Relaxed crystal structures

Li3Fe2F7 (C2/c), relaxed in r2SCAN+U:
{"group": "C2/c", "cell": {"a": 10.569, "b": 5.102, "c": 9.818, "beta": 101.04}, "sites": [["Li", "4c", 0.25, 0.25, 0], ["Li", "8f", 0.0685, 0.2488, 0.6572], ["Fe", "8f", 0.1648, 0.2549, 0.3459], ["F", "4e", 0, 0.0496, 0.25], ["F", "8f", 0.0896, 0.4041, 0.8762], ["F", "8f", 0.159, 0.0763, 0.5382], ["F", "8f", 0.2118, 0.4552, 0.1698]]}
